Relaxed structures: Pmn21 TaIrTe4(001) on Pna21 CdP2(100)

3 cells of TaIrTe4(001) on 5 of CdP2(100), with [100] along [012]; the film is strained by +2.3% and −4.9% in the plane and +1.5% along its normal. The learned potential PET-MAD placed the film on the substrate, for up to three pairs of terminations. DFT then relaxed up to 6 Å on each side of the interface, with the rest of the substrate held and the rest of the film rigid, and the same atoms of each slab alone.

The interface (40 Cd, 12 Ir, 80 P, 12 Ta and 48 Te atoms), relaxed in r2SCAN+rVV10:
192
Lattice="-10.3401 5.4024 0 -5.1701 -10.8047 0 0 0 44.8" pbc="T T F"
P -5.818 -8.306 7.029
P -10.988 -2.904 7.029
P -5.818 -2.904 7.029
P -10.988 2.499 7.029
P -5.818 2.499 7.029
Cd -12.715 -4.758 7.314
Cd -7.545 -4.758 7.314
Cd -2.375 -4.758 7.314
Cd -7.545 0.645 7.314
Cd -2.375 0.645 7.314
P -12.099 -6.962 8.321
P -6.929 -6.962 8.321
P -12.099 -1.56 8.321
P -6.929 -1.56 8.321
P -1.759 -1.56 8.321
P -4.46 -9.308 8.473
P -9.63 -3.906 8.473
P -4.46 -3.906 8.473
P -9.63 1.497 8.473
P -4.46 1.497 8.473
P -8.552 -7.787 9.579
P -13.722 -2.385 9.579
P -8.552 -2.385 9.579
P -3.382 -2.385 9.579
P -8.552 3.017 9.579
Cd -10.326 -5.959 9.92
Cd -5.156 -5.959 9.92
Cd -10.326 -0.557 9.92
Cd -5.156 -0.557 9.92
Cd -10.326 4.845 9.92
Cd -7.752 -8.645 11.813
Cd -12.922 -3.242 11.813
Cd -7.752 -3.242 11.813
Cd -2.582 -3.242 11.813
Cd -7.752 2.16 11.813
P -11.135 -5.085 12.148
P -5.965 -5.085 12.148
P -11.135 0.318 12.148
P -5.965 0.318 12.148
P -0.795 0.318 12.148
P -12.153 -6.628 13.271
P -6.983 -6.628 13.271
P -12.153 -1.226 13.271
P -6.983 -1.226 13.271
P -1.813 -1.226 13.271
P -14.738 -4.176 13.396
P -9.568 -4.176 13.396
P -4.398 -4.176 13.396
P -9.568 1.226 13.396
P -4.398 1.226 13.396
P -13.72 -5.72 14.52
P -8.55 -5.72 14.52
P -3.38 -5.72 14.52
P -8.55 -0.317 14.52
P -3.38 -0.317 14.52
Cd -10.337 -7.562 14.854
Cd -5.167 -7.562 14.854
Cd -10.337 -2.16 14.854
Cd -5.167 -2.16 14.854
Cd -10.337 3.242 14.854
Cd -12.922 -4.861 16.773
Cd -7.752 -4.861 16.773
Cd -2.582 -4.861 16.773
Cd -7.752 0.541 16.773
Cd -2.582 0.541 16.773
P -5.965 -8.421 17.108
P -11.135 -3.019 17.108
P -5.965 -3.019 17.108
P -11.135 2.384 17.108
P -5.965 2.384 17.108
P -12.153 -6.877 18.231
P -6.983 -6.877 18.231
P -12.153 -1.475 18.231
P -6.983 -1.475 18.231
P -1.813 -1.475 18.231
P -14.738 -3.927 18.355
P -9.568 -3.927 18.355
P -4.398 -3.927 18.355
P -9.568 1.475 18.355
P -4.398 1.475 18.355
P -8.55 -7.786 19.479
P -13.72 -2.384 19.479
P -8.55 -2.384 19.479
P -3.38 -2.384 19.479
P -8.55 3.019 19.479
Cd -10.337 -5.943 19.814
Cd -5.167 -5.944 19.814
Cd -10.337 -0.541 19.814
Cd -5.167 -0.541 19.814
Cd -10.337 4.861 19.814
Cd -7.709 -8.685 21.69
Cd -2.533 -3.274 21.694
Cd -12.953 -3.233 21.758
Cd -7.782 -3.183 21.757
Cd -7.811 2.132 21.755
P -5.954 -4.987 21.978
P -11.167 -5.079 22.063
P -11.138 0.265 22.099
P -6.015 0.294 22.08
P -0.76 0.297 22.069
P -6.988 -6.565 23.027
P -1.874 -1.217 23.147
P -12.193 -6.633 23.176
P -12.238 -1.219 23.25
P -9.563 -4.207 23.318
P -4.366 -4.157 23.267
P -7.074 -1.187 23.273
P -4.35 1.157 23.263
P -14.725 -4.226 23.377
P -9.61 1.208 23.393
Cd -10.137 -7.515 24.389
P -8.375 -5.636 24.447
Cd -5.096 -7.432 24.525
P -13.746 -5.801 24.494
Cd -5.005 -2.036 24.522
P -3.224 -0.177 24.549
P -3.34 -5.557 24.555
Cd -10.27 -2.142 24.647
P -8.533 -0.209 24.632
Cd -10.453 3.241 24.751
Te -13.153 -4.54 26.997
Te -6.391 -8.258 27.111
Te -9.892 -6.511 27.258
Te -3.892 -3.078 27.309
Te -7.246 -1.277 27.332
Te -10.756 0.529 27.285
Te -0.758 -1.176 27.638
Te -4.26 0.676 27.721
Te -7.692 2.488 27.688
Te -6.827 -4.73 27.846
Te -3.352 -6.594 27.889
Te -10.296 -2.933 27.872
Ta -4.792 -9.632 28.944
Ta -8.356 -7.856 29.081
Ta -11.872 -5.959 29.058
Ir -2.362 -4.462 29.138
Ir -9.261 -0.833 29.133
Ir -5.652 -6.714 29.212
Ir -9.078 -4.876 29.242
Ir -5.797 -2.643 29.186
Ir -12.534 -3.107 29.335
Ta -3.148 -1.457 29.266
Ta -6.588 0.369 29.3
Ta -10.023 2.106 29.283
Te -4.62 -4.627 30.534
Te -8.071 -2.779 30.539
Te -2.008 0.817 30.539
Te -11.506 -0.965 30.564
Te -5.54 2.684 30.636
Te -9.009 4.437 30.582
Te -4.207 -8.12 31.06
Te -7.607 -6.274 31.06
Te -11.043 -4.49 31.111
Te -1.686 -2.838 31.165
Te -5.096 -1.015 31.197
Te -8.555 0.764 31.196
Te -0.526 -0.44 33.947
Te -3.972 1.361 33.947
Te -7.419 3.162 33.947
Te -3.033 -5.654 33.992
Te -6.48 -3.853 33.992
Te -9.927 -2.052 33.992
Te -6.103 -7.595 34.423
Te -9.549 -5.794 34.423
Te -12.996 -3.993 34.423
Te -3.493 -2.154 34.616
Te -6.939 -0.354 34.616
Te -10.386 1.447 34.616
Ir -4.514 -4.276 35.837
Ir -7.961 -2.475 35.837
Ir -11.408 -0.675 35.837
Ta -1.98 0.946 35.834
Ta -5.427 2.747 35.834
Ta -8.874 4.548 35.834
Ta -3.75 -7.254 35.982
Ta -7.197 -5.453 35.982
Ta -10.643 -3.652 35.982
Ir -1.235 -2.023 36.016
Ir -4.682 -0.222 36.016
Ir -8.129 1.579 36.016
Te -2.256 -4.144 37.268
Te -5.703 -2.343 37.268
Te -9.15 -0.542 37.268
Te -4.804 -9.517 37.414
Te -8.25 -7.716 37.414
Te -11.697 -5.915 37.414
Te -2.707 -0.616 37.85
Te -6.154 1.185 37.85
Te -9.601 2.986 37.85
Te -5.222 -5.879 37.871
Te -8.668 -4.078 37.871
Te -12.115 -2.278 37.871

The strained slab of Pmn21 TaIrTe4(001) alone (12 Ir, 12 Ta and 48 Te atoms), relaxed in r2SCAN+rVV10:
72
Lattice="-10.3401 5.4024 0 -5.1701 -10.8047 0 0 0 24" pbc="T T F"
Te -6.357 -8.287 6.612
Te -9.804 -6.488 6.614
Te -13.252 -4.687 6.614
Te -3.854 -3.062 6.78
Te -7.301 -1.261 6.78
Te -10.748 0.539 6.78
Te -0.799 -1.169 7.176
Te -4.246 0.632 7.178
Te -7.693 2.433 7.175
Te -3.398 -6.564 7.291
Te -6.845 -4.764 7.292
Te -10.292 -2.963 7.292
Ta -4.895 -9.674 8.519
Ta -8.338 -7.874 8.519
Ta -11.787 -6.073 8.519
Ir -2.386 -4.47 8.6
Ir -5.833 -2.67 8.599
Ir -9.28 -0.869 8.6
Ir -5.659 -6.715 8.678
Ir -9.106 -4.914 8.678
Ir -12.553 -3.113 8.678
Ta -3.145 -1.484 8.777
Ta -6.594 0.317 8.777
Ta -10.038 2.117 8.777
Te -4.649 -4.617 9.981
Te -8.095 -2.816 9.982
Te -11.542 -1.016 9.982
Te -2.069 0.808 10.09
Te -5.515 2.609 10.089
Te -8.962 4.41 10.089
Te -4.181 -8.097 10.517
Te -7.628 -6.295 10.518
Te -11.074 -4.495 10.517
Te -1.687 -2.886 10.668
Te -5.134 -1.084 10.668
Te -8.581 0.716 10.669
Te -3.019 -5.625 13.432
Te -6.466 -3.824 13.432
Te -9.912 -2.024 13.432
Te -0.511 -0.411 13.388
Te -3.958 1.39 13.388
Te -7.405 3.191 13.388
Te -6.088 -7.566 13.864
Te -9.535 -5.765 13.864
Te -12.982 -3.964 13.864
Te -3.478 -2.126 14.056
Te -6.925 -0.325 14.056
Te -10.372 1.476 14.056
Ir -4.5 -4.247 15.277
Ir -7.946 -2.447 15.277
Ir -11.393 -0.646 15.277
Ta -1.966 0.975 15.275
Ta -5.413 2.776 15.275
Ta -8.86 4.577 15.275
Ta -3.736 -7.225 15.422
Ta -7.182 -5.424 15.422
Ta -10.629 -3.623 15.422
Ir -1.221 -1.994 15.457
Ir -4.668 -0.193 15.457
Ir -8.114 1.608 15.457
Te -2.242 -4.115 16.709
Te -5.689 -2.314 16.709
Te -9.135 -0.513 16.709
Te -4.789 -9.488 16.854
Te -8.236 -7.687 16.854
Te -11.683 -5.886 16.854
Te -5.207 -5.85 17.312
Te -8.654 -4.05 17.312
Te -12.101 -2.249 17.312
Te -2.693 -0.587 17.29
Te -6.14 1.214 17.29
Te -9.586 3.015 17.29
